Relaxed structures from a DFT study of CH2C(CH2)CO adsorbed on Ru(10-11)

They can include metastable forms and reference structures, such as a clean host or a free molecule. Learned potentials proposed many of the starting structures, and made any amorphous part.

A slab (C4H4ORu56), relaxed in rev-vdW-DF2 with the first 28 atoms held:
65
Lattice="9.7555 0 0 -4.8777 9.4871 0 0 0 22.5" pbc="T T F"
Ru 3.493 0 6
Ru 8.371 1.355 6
Ru 3.493 2.711 6
Ru -1.385 4.066 6
Ru 3.493 5.421 6
Ru -1.385 6.777 6
Ru 3.493 8.132 6
Ru 0.866 0 6.343
Ru 5.743 1.355 6.343
Ru 0.866 2.711 6.343
Ru 5.744 4.066 6.343
Ru 0.866 5.421 6.343
Ru 5.744 6.777 6.343
Ru 0.866 8.132 6.343
Ru 7.241 0 8.058
Ru 2.363 1.355 8.058
Ru 7.241 2.711 8.058
Ru 2.363 4.066 8.058
Ru -2.515 5.421 8.058
Ru 2.363 6.777 8.058
Ru -2.515 8.132 8.058
Ru 4.614 0 8.401
Ru -0.264 1.355 8.401
Ru 4.614 2.711 8.401
Ru -0.264 4.066 8.401
Ru 4.614 5.421 8.401
Ru -0.264 6.777 8.401
Ru 4.614 8.132 8.401
Ru 1.239 5.44 10.111
Ru 6.087 6.78 10.148
Ru 1.217 8.142 10.145
Ru 1.223 0.011 10.154
Ru 6.113 1.363 10.156
Ru 1.229 2.73 10.174
Ru 6.12 4.069 10.156
Ru 8.356 0.02 10.504
Ru 3.456 1.356 10.466
Ru 8.365 2.695 10.49
Ru 3.47 4.087 10.46
Ru -1.405 5.415 10.48
Ru 3.473 6.793 10.486
Ru -1.407 8.13 10.479
Ru 5.022 0.012 12.126
Ru 4.977 2.714 12.124
Ru 4.997 5.418 12.133
Ru 0.119 6.786 12.141
Ru 5.01 8.11 12.139
Ru 0.096 4.09 12.19
Ru 0.161 1.307 12.296
Ru 2.328 5.446 12.407
Ru -2.538 6.767 12.415
Ru 2.322 8.123 12.415
Ru -2.466 9.424 12.427
Ru 7.197 1.306 12.489
Ru 2.453 2.725 12.518
Ru 7.195 4.149 12.5
C -0.53 2.88 13.68
O 7.889 2.748 13.916
C 0.451 2.037 14.364
C 0.127 0.651 14.485
C 1.805 2.567 14.548
H 8.856 0.349 14.699
H 1.83 3.591 14.945
H -3.987 9.471 14.898
H 2.481 1.896 15.095

A slab (C4H4ORu56), relaxed in rev-vdW-DF2 with the first 28 atoms held:
65
Lattice="9.7555 0 0 -4.8777 9.4871 0 0 0 22.5" pbc="T T F"
Ru 3.493 0 6
Ru 8.371 1.355 6
Ru 3.493 2.711 6
Ru -1.385 4.066 6
Ru 3.493 5.421 6
Ru -1.385 6.777 6
Ru 3.493 8.132 6
Ru 0.866 0 6.343
Ru 5.743 1.355 6.343
Ru 0.866 2.711 6.343
Ru 5.744 4.066 6.343
Ru 0.866 5.421 6.343
Ru 5.744 6.777 6.343
Ru 0.866 8.132 6.343
Ru 7.241 0 8.058
Ru 2.363 1.355 8.058
Ru 7.241 2.711 8.058
Ru 2.363 4.066 8.058
Ru -2.515 5.421 8.058
Ru 2.363 6.777 8.058
Ru -2.515 8.132 8.058
Ru 4.614 0 8.401
Ru -0.264 1.355 8.401
Ru 4.614 2.711 8.401
Ru -0.264 4.066 8.401
Ru 4.614 5.421 8.401
Ru -0.264 6.777 8.401
Ru 4.614 8.132 8.401
Ru 6.094 1.371 10.131
Ru 6.098 4.06 10.13
Ru -3.639 9.482 10.121
Ru 1.238 2.732 10.165
Ru 1.216 5.427 10.159
Ru 6.084 6.783 10.154
Ru 1.208 8.15 10.151
Ru 8.356 0.013 10.487
Ru 3.468 1.36 10.491
Ru 8.351 2.711 10.464
Ru 3.466 4.082 10.48
Ru -1.415 5.434 10.49
Ru 3.462 6.785 10.488
Ru -1.409 8.134 10.489
Ru 5.025 0.032 12.148
Ru 0.148 1.37 12.119
Ru 5.024 2.697 12.14
Ru 0.104 4.103 12.145
Ru 5.027 5.415 12.141
Ru 0.12 6.798 12.151
Ru 4.982 8.116 12.163
Ru 2.346 5.465 12.421
Ru -2.536 6.772 12.417
Ru 2.317 8.132 12.419
Ru -2.502 9.443 12.437
Ru 2.395 2.74 12.533
Ru 7.185 4.087 12.517
Ru 7.282 1.332 12.573
C -0.974 2.167 13.785
O -1.094 3.523 13.896
C 0.6 0.198 14.127
C 0.31 1.626 14.246
H 4.686 8.968 14.408
C 1.445 2.54 14.499
H -3.311 9.397 14.596
H 1.155 3.521 14.89
H 2.257 2.09 15.088

A slab (C4H4ORu56), relaxed in rev-vdW-DF2 with the first 28 atoms held:
65
Lattice="9.7555 0 0 -4.8777 9.4871 0 0 0 22.5" pbc="T T F"
Ru 3.493 0 6
Ru 8.371 1.355 6
Ru 3.493 2.711 6
Ru -1.385 4.066 6
Ru 3.493 5.421 6
Ru -1.385 6.777 6
Ru 3.493 8.132 6
Ru 0.866 0 6.343
Ru 5.743 1.355 6.343
Ru 0.866 2.711 6.343
Ru 5.744 4.066 6.343
Ru 0.866 5.421 6.343
Ru 5.744 6.777 6.343
Ru 0.866 8.132 6.343
Ru 7.241 0 8.058
Ru 2.363 1.355 8.058
Ru 7.241 2.711 8.058
Ru 2.363 4.066 8.058
Ru -2.515 5.421 8.058
Ru 2.363 6.777 8.058
Ru -2.515 8.132 8.058
Ru 4.614 0 8.401
Ru -0.264 1.355 8.401
Ru 4.614 2.711 8.401
Ru -0.264 4.066 8.401
Ru 4.614 5.421 8.401
Ru -0.264 6.777 8.401
Ru 4.614 8.132 8.401
Ru 1.209 2.711 10.15
Ru 6.1 6.787 10.123
Ru 1.224 0 10.153
Ru 6.09 1.356 10.165
Ru 6.09 4.077 10.153
Ru 1.232 5.431 10.154
Ru 1.226 8.138 10.152
Ru 8.349 0.002 10.476
Ru 3.478 1.336 10.508
Ru 8.343 2.712 10.487
Ru 3.463 4.071 10.491
Ru -1.391 5.436 10.488
Ru 3.487 6.783 10.482
Ru -1.379 8.136 10.483
Ru 0.111 1.371 12.143
Ru 5.004 2.737 12.145
Ru 0.122 4.057 12.133
Ru 5.031 5.439 12.141
Ru 5.004 8.124 12.131
Ru 5.027 0.009 12.199
Ru 0.151 6.75 12.176
Ru 7.251 1.409 12.431
Ru 2.329 2.722 12.416
Ru 7.217 4.074 12.426
Ru 2.385 5.379 12.432
Ru 2.431 8.134 12.416
Ru 2.339 0.054 12.465
Ru -2.535 6.726 12.507
C -1.827 8.071 13.898
C -0.356 8.061 14.158
C 0.317 6.787 14.318
C 0.319 9.334 14.347
O -2.583 8.953 14.486
H 4.581 0.658 14.75
H -0.29 5.96 14.697
H 1.315 6.836 14.775
H 1.316 9.285 14.808

A slab (C4H4ORu56), relaxed in rev-vdW-DF2 with the first 28 atoms held:
65
Lattice="9.7555 0 0 -4.8777 9.4871 0 0 0 22.5" pbc="T T F"
Ru 3.493 0 6
Ru 8.371 1.355 6
Ru 3.493 2.711 6
Ru -1.385 4.066 6
Ru 3.493 5.421 6
Ru -1.385 6.777 6
Ru 3.493 8.132 6
Ru 0.866 0 6.343
Ru 5.743 1.355 6.343
Ru 0.866 2.711 6.343
Ru 5.744 4.066 6.343
Ru 0.866 5.421 6.343
Ru 5.744 6.777 6.343
Ru 0.866 8.132 6.343
Ru 7.241 0 8.058
Ru 2.363 1.355 8.058
Ru 7.241 2.711 8.058
Ru 2.363 4.066 8.058
Ru -2.515 5.421 8.058
Ru 2.363 6.777 8.058
Ru -2.515 8.132 8.058
Ru 4.614 0 8.401
Ru -0.264 1.355 8.401
Ru 4.614 2.711 8.401
Ru -0.264 4.066 8.401
Ru 4.614 5.421 8.401
Ru -0.264 6.777 8.401
Ru 4.614 8.132 8.401
Ru 1.212 0.004 10.144
Ru 6.093 1.362 10.147
Ru 1.227 2.723 10.148
Ru 6.103 4.079 10.143
Ru 1.22 5.424 10.139
Ru 6.102 6.782 10.149
Ru 1.234 8.147 10.172
Ru 8.35 0.009 10.491
Ru 3.472 1.367 10.494
Ru -1.391 2.724 10.493
Ru 3.478 4.067 10.472
Ru -1.367 5.419 10.49
Ru 3.457 6.778 10.508
Ru -1.392 8.143 10.476
Ru 0.136 1.338 12.14
Ru 5.016 2.721 12.139
Ru 5.013 5.422 12.142
Ru 5.007 8.141 12.144
Ru 4.992 0.043 12.15
Ru 0.123 4.059 12.19
Ru 0.132 6.796 12.151
Ru 7.217 1.394 12.414
Ru 2.369 2.66 12.423
Ru 7.203 4.085 12.411
Ru -2.546 6.781 12.409
Ru -2.538 9.473 12.415
Ru 2.399 8.204 12.501
Ru 2.444 5.378 12.55
C 1.101 6.715 13.939
C 0.399 4.308 14.323
O 1.677 7.785 14.402
C 1.409 5.37 14.46
H -0.607 4.606 14.654
H 0.705 3.369 14.806
C 2.779 5.123 14.762
H 3.079 4.134 15.114
H 3.413 5.953 15.079

A slab (C4H4ORu56), relaxed in rev-vdW-DF2 with the first 28 atoms held:
65
Lattice="9.7555 0 0 -4.8777 9.4871 0 0 0 22.5" pbc="T T F"
Ru 3.493 0 6
Ru 8.371 1.355 6
Ru 3.493 2.711 6
Ru -1.385 4.066 6
Ru 3.493 5.421 6
Ru -1.385 6.777 6
Ru 3.493 8.132 6
Ru 0.866 0 6.343
Ru 5.743 1.355 6.343
Ru 0.866 2.711 6.343
Ru 5.744 4.066 6.343
Ru 0.866 5.421 6.343
Ru 5.744 6.777 6.343
Ru 0.866 8.132 6.343
Ru 7.241 0 8.058
Ru 2.363 1.355 8.058
Ru 7.241 2.711 8.058
Ru 2.363 4.066 8.058
Ru -2.515 5.421 8.058
Ru 2.363 6.777 8.058
Ru -2.515 8.132 8.058
Ru 4.614 0 8.401
Ru -0.264 1.355 8.401
Ru 4.614 2.711 8.401
Ru -0.264 4.066 8.401
Ru 4.614 5.421 8.401
Ru -0.264 6.777 8.401
Ru 4.614 8.132 8.401
Ru 1.23 0.011 10.142
Ru 6.117 1.373 10.145
Ru 6.1 4.073 10.131
Ru 6.091 6.78 10.146
Ru 1.243 2.708 10.167
Ru 1.229 5.431 10.18
Ru 1.217 8.134 10.155
Ru 3.498 1.326 10.43
Ru 8.358 0.017 10.489
Ru -1.382 2.723 10.497
Ru 3.458 4.076 10.488
Ru -1.398 5.426 10.478
Ru 3.469 6.783 10.487
Ru -1.413 8.137 10.489
Ru 4.995 0.022 12.14
Ru 5.006 2.713 12.139
Ru 5.006 5.435 12.145
Ru 0.134 6.822 12.139
Ru 5.009 8.124 12.14
Ru 0.088 1.356 12.182
Ru 0.097 4.069 12.205
Ru 2.359 0.008 12.418
Ru 7.204 1.342 12.431
Ru -2.547 6.805 12.415
Ru 2.337 8.154 12.418
Ru 2.436 2.69 12.497
Ru 7.179 4.085 12.456
Ru 2.403 5.478 12.523
C 1.458 3.675 13.993
C -0.938 4.24 14.239
C -0.234 1.786 14.268
C 0.081 3.217 14.26
O 1.94 4.799 14.443
H 8.493 1.577 14.623
H -1.961 3.913 14.552
H -0.675 5.228 14.627
H 0.484 1.153 14.804
